Relaxed surfaces of Sc2Ni7O10 (P-1)

Miller indices refer to the conventional cell with roughly a = 5.2 Å, b = 5.2 Å, c = 7.9 Å, alpha = 109.1°, beta = 102.6°, gamma = 99.6°. A slab's termination, or an adsorbate's site, needn't be the most stable one. Unless it was free, the lattice is the bulk crystal's, which may come from another functional.

A (-212) slab (42 Ni, 60 O and 12 Sc atoms), relaxed in r2SCAN+U:
114
Lattice="8.46 0 0 2.2875 10.6443 0 0 0 25.6533" pbc="T T F"
O 4.326 8.524 7.32
Ni 4.242 2.244 7.535
O 8.573 8.57 7.549
O 4.243 0.003 7.586
O 8.454 0.029 7.591
Ni 6.31 0.063 7.634
O 2.121 1.96 7.605
O 6.354 2.111 7.606
Ni 8.482 2.241 7.6
O 4.469 4.304 7.58
Ni 6.423 4.292 7.612
O 8.352 4.264 7.642
Ni 8.589 6.273 7.617
Ni 4.3 6.401 7.606
O 2.199 6.521 7.624
O 6.443 6.454 7.604
Ni 6.47 8.487 7.631
Sc 2.225 8.493 7.688
Sc 4.457 10.576 7.666
O 4.229 2.155 9.542
Sc 4.297 4.268 9.618
Ni 6.424 6.462 9.619
Ni 8.439 0.016 9.697
O 2.104 0.114 9.683
Ni 4.226 0.053 9.699
O 6.333 0.05 9.682
Sc 2.12 2.221 9.698
Ni 6.341 2.159 9.688
O 8.458 2.153 9.655
O 6.413 4.284 9.729
Ni 8.515 4.318 9.659
O 4.291 6.33 9.672
Ni 2.193 6.402 9.659
O 8.554 6.417 9.674
Ni 8.581 8.544 9.654
O 2.133 8.571 9.698
O 6.58 8.587 9.653
O 2.177 4.292 9.811
O 6.412 6.445 11.648
Ni 6.314 0.096 11.726
Sc 6.47 8.532 11.736
Ni 2.083 0.047 11.764
O 8.439 0.035 11.766
O 2.002 2.157 11.8
O 6.476 2.194 11.75
Ni 8.47 2.186 11.776
Ni 2.17 4.269 11.829
Ni 6.39 4.323 11.803
O 8.503 4.335 11.78
O 4.29 4.428 11.785
Ni 8.526 6.427 11.796
O 2.175 6.463 11.756
Sc 4.298 6.48 11.821
Ni 2.243 8.593 11.761
O 8.594 8.564 11.792
O 6.474 10.596 11.775
O 4.354 8.582 11.908
O 6.301 0.069 13.746
Sc 6.357 2.171 13.832
Ni 8.485 4.382 13.824
O 2.061 0.087 13.862
Sc 4.184 0.119 13.917
Ni 8.412 0.058 13.892
Ni 2.129 2.224 13.858
O 8.48 2.188 13.898
O 6.365 4.223 13.868
O 2.152 4.317 13.873
Ni 4.265 4.328 13.85
Ni 2.185 6.465 13.877
O 4.179 6.457 13.903
O 8.654 6.494 13.853
O 2.216 8.616 13.887
Ni 4.341 8.555 13.927
Ni 8.572 8.604 13.889
O 6.469 8.7 13.879
O 4.243 2.206 14.005
O 8.478 4.359 15.842
O 4.242 4.367 15.925
O 0.062 0.081 15.955
Ni 2.074 0.107 16
O 4.075 0.064 16
O 2.101 2.234 15.979
Ni 4.231 2.189 16.034
Ni 8.462 2.249 15.994
O 6.364 2.321 15.981
Ni 2.14 4.334 15.994
Sc 6.358 4.383 16.035
Sc 8.535 6.43 15.955
O 2.197 6.498 15.998
Ni 4.314 6.492 15.966
O 8.55 8.537 15.97
Ni 2.216 8.635 15.956
O 4.322 8.601 15.971
Ni 6.428 8.598 15.955
O 6.426 6.497 16.112
Ni 4.185 0.164 18.023
Sc 8.43 0.158 17.965
O 8.456 2.131 18.029
O 4.212 2.198 18.049
Ni 6.355 2.249 18.047
Ni 2.065 2.379 18.036
O 2.303 4.388 18.011
Ni 4.232 4.359 18.041
O 4.301 6.54 18.047
O 8.534 6.691 18.048
Ni 4.345 8.588 18.019
Sc 8.485 8.72 17.987
O 2.082 0.081 18.104
O 6.186 4.347 18.074
Ni 2.173 6.41 18.054
Ni 6.412 6.407 18.118
O 2.201 8.622 18.062
O 6.412 8.648 18.067
O 6.329 0.127 18.333

A (11-1) slab (56 Ni, 80 O and 16 Sc atoms), relaxed in r2SCAN+U:
152
Lattice="8.46 0 0 0.0192 13.333 0 0 0 27.7425" pbc="T T F"
O 2.053 2.811 7.522
O 6.293 9.477 7.522
Ni 4.374 2.749 7.606
O 6.363 2.801 7.576
Ni 8.372 2.816 7.635
Ni 0.153 9.416 7.606
O 2.142 9.468 7.576
Ni 4.152 9.482 7.635
O 4.256 4.568 8.177
O 0.009 4.681 8.211
Sc 2.225 4.796 8.214
O 0.036 11.234 8.177
O 4.248 11.348 8.211
Sc 6.464 11.463 8.214
Ni 6.298 4.704 8.27
Ni 2.077 11.37 8.27
O 6.496 6.575 8.872
Ni 8.456 6.572 8.948
O 1.947 6.663 8.911
O 2.275 13.241 8.872
Ni 4.236 13.238 8.948
O 6.187 13.33 8.911
Sc 2.083 1.853 9.334
Sc 6.323 8.52 9.334
Ni 6.341 1.929 9.445
Ni 2.121 8.595 9.445
O 4.212 1.976 9.455
O 8.45 2.084 9.501
O 8.452 8.643 9.455
O 4.23 8.75 9.501
O 2.124 4.007 10.053
O 6.363 10.673 10.053
Ni 4.206 3.991 10.207
O 6.321 3.956 10.206
Ni 8.463 4.005 10.242
O 2.101 10.622 10.206
Ni 4.243 10.672 10.242
Ni 8.445 10.657 10.207
Ni 6.305 5.926 10.828
Ni 2.084 12.593 10.828
Ni 2.083 5.942 10.871
O 8.435 5.958 10.913
O 4.215 12.625 10.913
Ni 6.323 12.609 10.871
O 4.182 5.93 10.96
O 8.421 12.596 10.96
O 2.063 1.192 11.43
O 6.302 7.859 11.43
Ni 4.152 1.309 11.546
O 6.281 1.271 11.505
Sc 8.438 1.35 11.489
O 2.061 7.938 11.505
Sc 4.217 8.016 11.489
Ni 8.391 7.976 11.546
O 4.295 3.254 12.176
Ni 6.296 3.266 12.193
O 8.295 3.295 12.214
O 0.075 9.92 12.176
Ni 2.076 9.933 12.193
O 4.075 9.961 12.214
Sc 4.18 5.216 12.887
Ni 8.413 5.25 12.856
O 6.302 5.293 12.891
O 2.068 5.391 12.908
Ni 4.193 11.916 12.856
Sc 8.419 11.882 12.887
O 2.081 11.96 12.891
O 6.307 12.057 12.908
O 8.408 0.635 13.421
O 4.187 7.302 13.421
Ni 2.041 0.626 13.526
O 4.141 0.6 13.514
Ni 6.281 7.292 13.526
O 8.381 7.267 13.514
Ni 6.275 0.633 13.577
Ni 2.055 7.3 13.577
Ni 4.137 2.541 14.166
Ni 8.371 2.549 14.216
O 6.271 2.574 14.229
O 2.05 9.241 14.229
Ni 4.15 9.215 14.216
Ni 8.376 9.208 14.166
O 2.004 2.539 14.322
O 6.244 9.206 14.322
O 4.124 4.45 14.834
O 8.363 11.117 14.834
O 8.35 4.548 14.851
Sc 2.012 4.625 14.855
Ni 6.239 4.591 14.886
O 4.129 11.214 14.851
Ni 2.018 11.258 14.886
Sc 6.251 11.292 14.855
O 6.357 6.546 15.529
Ni 8.356 6.575 15.55
O 2.136 13.213 15.529
Ni 4.135 13.241 15.55
O 1.897 6.587 15.566
O 6.136 13.254 15.566
O 4.131 1.903 16.238
Ni 6.26 1.865 16.196
Ni 2.04 8.532 16.196
O 8.37 8.57 16.238
Sc 1.974 1.825 16.253
O 8.349 1.982 16.312
Sc 6.214 8.491 16.253
O 4.129 8.649 16.312
O 2.01 3.911 16.783
O 6.216 3.883 16.829
O 1.996 10.549 16.829
O 6.25 10.578 16.783
Ni 4.109 3.899 16.871
Ni 8.347 3.915 16.915
Ni 4.126 10.581 16.915
Ni 8.348 10.565 16.871
Ni 6.188 5.836 17.501
Ni 1.986 5.85 17.535
O 8.33 5.885 17.536
Ni 1.968 12.502 17.501
Ni 6.226 12.517 17.535
O 4.11 12.552 17.536
O 4.068 5.834 17.69
O 8.307 12.501 17.69
O 1.962 1.091 18.241
O 6.201 7.757 18.241
Ni 4.071 1.246 18.298
O 6.2 1.198 18.287
O 1.979 7.865 18.287
Ni 8.31 7.912 18.298
Sc 8.329 1.321 18.409
Sc 4.109 7.988 18.409
O 4.245 3.178 18.832
Ni 6.195 3.269 18.795
O 0.024 9.844 18.832
Ni 1.975 9.936 18.795
O 8.156 3.266 18.871
O 3.936 9.933 18.871
Sc 3.967 5.045 19.528
Ni 8.354 5.137 19.472
O 6.183 5.16 19.532
Sc 8.206 11.711 19.528
O 1.962 11.826 19.532
Ni 4.133 11.804 19.472
O 1.936 5.273 19.566
O 6.175 11.94 19.566
Ni 2.04 0.359 20.108
Ni 6.038 0.425 20.137
Ni 6.28 7.025 20.108
Ni 1.818 7.092 20.137
O 4.049 0.373 20.167
O 8.359 0.364 20.22
O 4.138 7.03 20.22
O 8.289 7.04 20.167
